Crystal record: V4Pd (Fmmm)

The starting structure is a guess, made by putting other elements into another crystal's structure, and relaxing or resizing it with learned potentials.

r2SCAN: meta-GGA DFT (our DFT code), gave the structure
HSE06: hybrid DFT (our DFT code), at the r2SCAN geometry
PBEsol: plane-wave DFT (our DFT code), relaxed for itself
PET-OMat-S: machine-learned potential, relaxed for itself

Computing times, on virtual CPUs of a shared AMD EPYC server
Method | k-points | One run
r2SCAN (our DFT code) | 14×14×14 | 69 s on 2 CPUs
r2SCAN (VASP) | 14×14×14 | not given
PBEsol (our DFT code) | 14×14×14 | 80 s on 1 CPU
r2SCAN+D3(BJ)-ATM (our DFT code) | 14×14×14 | 93 s on 1 CPU
HSE06 (our DFT code) | 13×13×13 | 86 s on 16 CPUs
PET-OMat-S | n/a | under 1 s on 1 CPU
PBEsol+DMFT (w2dynamics) | 14×14×14 | not given
One run is the wall time to compute the 5-atom cell from scratch, at fixed geometry with those k-points, plus any analysis of its bands, orbitals and charges, which differs between methods. DMFT's k-points and times are for primitive cells, which can have fewer atoms, and one run covers its bands and all the iterations of its loop.

HSE06 tends to make a metal's bands too wide and its moments too large, so a GGA is often nearer to measurement. The density of states is a broadened average over interpolated bands, and can be 20% or more from the value at the Fermi level itself.

The crystal is orthorhombic (Fmmm). Its primitive cell in extended XYZ format, in Å:
5
Lattice="1.5489 2.1387 0 -1.5489 2.1387 0 1.5489 0 10.2356" pbc="T T T"
V 1.549 2.139 4.091
V 0 2.139 6.145
V 1.549 2.139 8.099
V 0 2.139 2.137
Pd 0 0 0

At 0 K, PBEsol finds a vibration that is very soft or unstable.

Property | r2SCAN | HSE06 | PBEsol | PET-OMat-S
Formation energy (eV/atom) | −0.097 | n/a | −0.095 | −0.093
Volume per atom (Å³) | 13.56 | n/a | 13.27 | 13.82
Bulk modulus (GPa) | n/a | n/a | 205 | 176
Density of states at E_F (states/eV per atom) | 1.18 | 0.84 | 1.21 | n/a
Shear modulus (GPa) | n/a | n/a | 51 | 41
Debye temperature from elasticity (K) | n/a | n/a | 365 | 328
Highest phonon at Γ (cm⁻¹) | n/a | n/a | 269 | 261

It has no band gap in r2SCAN, and the states at the Fermi level are mainly V d. It has none in HSE06 either. Dynamical mean-field theory (PBEsol+DMFT in w2dynamics; U = 5.1 eV and J = 0.7 eV on Pd d; U = 4.9 eV and J = 0.64 eV on V d) describes the paramagnet at 600 K. Such results depend on U and J. The paramagnet is a Fermi liquid. It has a mass enhancement of 1.3 and no large unscreened d moment.